Relaxed crystal structures

Pb2MgTeO6 (C2/m), relaxed in r2SCAN:
{"group": "C2/m", "cell": {"a": 9.766, "b": 5.648, "c": 5.683, "beta": 125.38}, "sites": [["Pb", "4i", 0.2488, 0, 0.7436], ["Mg", "2a", 0, 0, 0], ["Te", "2d", 0, 0.5, 0.5], ["O", "4i", 0.2604, 0, 0.2176], ["O", "8j", 0.024, 0.2588, 0.2859]]}

CaPb2TeO6 (P21/c), relaxed in r2SCAN:
{"group": "P2_1/c", "cell": {"a": 5.838, "b": 5.884, "c": 10.134, "beta": 125.07}, "sites": [["Pb", "4e", 0.2459, 0.0298, 0.7503], ["Ca", "2a", 0, 0, 0], ["Te", "2d", 0.5, 0, 0.5], ["O", "4e", 0.2011, 0.1919, 0.4646], ["O", "4e", 0.2747, 0.7344, 0.4616], ["O", "4e", 0.3456, 0.0187, 0.2726]]}

Na2ThTeO6 (P21), relaxed in r2SCAN:
{"group": "P2_1", "cell": {"a": 5.633, "b": 5.801, "c": 8.209, "beta": 89.28}, "sites": [["Th", "2a", 0.2601, 0.95, -0.0011], ["Na", "2a", 0.2538, 0.0345, 0.4965], ["Na", "2a", 0.7534, 0.004, 0.7176], ["Te", "2a", 0.7552, 0.0115, 0.2502], ["O", "2a", 0.4767, 0.1902, 0.1754], ["O", "2a", 0.5729, 0.7467, 0.1654], ["O", "2a", 0.853, 0.0485, 0.0094], ["O", "2a", 0.0518, 0.8569, 0.2602], ["O", "2a", 0.8907, 0.311, 0.2737], ["O", "2a", 0.6557, 0.9515, 0.46]]}

Li2ThTeO6 (P21), relaxed in r2SCAN:
{"group": "P2_1", "cell": {"a": 5.383, "b": 6.195, "c": 7.658, "beta": 87.91}, "sites": [["Th", "2a", 0.2749, 0.955, -0.0205], ["Li", "2a", 0.3089, -0.1896, 0.4487], ["Li", "2a", 0.7732, -0.178, 0.6541], ["Te", "2a", 0.7593, 0.0225, 0.2599], ["O", "2a", 0.4642, 0.1912, 0.1808], ["O", "2a", 0.5822, 0.7741, 0.1726], ["O", "2a", 0.8655, 0.0774, 0.0098], ["O", "2a", 0.0691, 0.8854, 0.2737], ["O", "2a", 0.8832, 0.3073, 0.3035], ["O", "2a", 0.6219, 0.9911, 0.485]]}

NaLiThTeO6 (P21), relaxed in r2SCAN:
{"group": "P2_1", "cell": {"a": 5.554, "b": 5.616, "c": 7.912, "beta": 90.03}, "sites": [["Th", "2a", 0.2566, 0.955, -0.0003], ["Na", "2a", 0.2559, 0.0264, 0.4986], ["Li", "2a", 0.7721, -0.0053, 0.7129], ["Te", "2a", 0.7566, 0.0043, 0.26], ["O", "2a", 0.4785, 0.1999, 0.1872], ["O", "2a", 0.5563, 0.7373, 0.1819], ["O", "2a", 0.8366, 0.0283, 0.0087], ["O", "2a", 0.0468, 0.8252, 0.2648], ["O", "2a", 0.9194, 0.3032, 0.2723], ["O", "2a", 0.6702, 0.9637, 0.482]]}

Na2ThTeO6 (P42), relaxed in r2SCAN:
{"group": "P4_2", "cell": {"a": 5.708, "c": 8.458}, "sites": [["Th", "2a", 0, 0, 0.25], ["Te", "2c", 0, 0.5, 0.507], ["Na", "2c", 0, 0.5, 0.9499], ["Na", "2b", 0.5, 0.5, 0.2469], ["O", "4d", 0.2093, 0.1836, 0.0087], ["O", "4d", 0.3455, 0.8273, 0.1732], ["O", "4d", 0.3378, 0.8155, 0.852]]}

Li2ThTeO6 (P42/m), relaxed in r2SCAN:
{"group": "P4_2/m", "cell": {"a": 5.297, "c": 8.844}, "sites": [["Li", "2c", 0, 0.5, 0], ["Li", "2e", 0, 0, 0.25], ["Th", "2f", 0.5, 0.5, 0.25], ["Te", "2d", 0, 0.5, 0.5], ["O", "4j", 0.306, 0.3112, 0], ["O", "8k", 0.1531, 0.2925, 0.347]]}

NaLiThTeO6 (P42/m), relaxed in r2SCAN:
{"group": "P4_2/m", "cell": {"a": 5.537, "c": 8.433}, "sites": [["Na", "2c", 0, 0.5, 0], ["Li", "2e", 0, 0, 0.25], ["Th", "2f", 0.5, 0.5, 0.25], ["Te", "2d", 0, 0.5, 0.5], ["O", "4j", 0.3304, 0.3053, 0], ["O", "8k", 0.1468, 0.3006, 0.3387]]}

Cs2ThTeO6 (P-3m1), relaxed in r2SCAN:
{"group": "P-3m1", "cell": {"a": 6.775, "c": 6.016}, "sites": [["Th", "1a", 0, 0, 0], ["Te", "1b", 0, 0, 0.5], ["Cs", "2d", "1/3", "2/3", 0.6129], ["O", "6i", 0.1302, 0.8698, 0.298]]}

Pb2ZnTeO6 (C2/m), relaxed in r2SCAN:
{"group": "C2/m", "cell": {"a": 9.759, "b": 5.665, "c": 5.73, "beta": 125.59}, "sites": [["Pb", "4i", 0.2486, 0, 0.7413], ["Zn", "2a", 0, 0, 0], ["Te", "2d", 0, 0.5, 0.5], ["O", "4i", 0.26, 0, 0.2072], ["O", "8j", 0.0306, 0.2588, 0.2945]]}
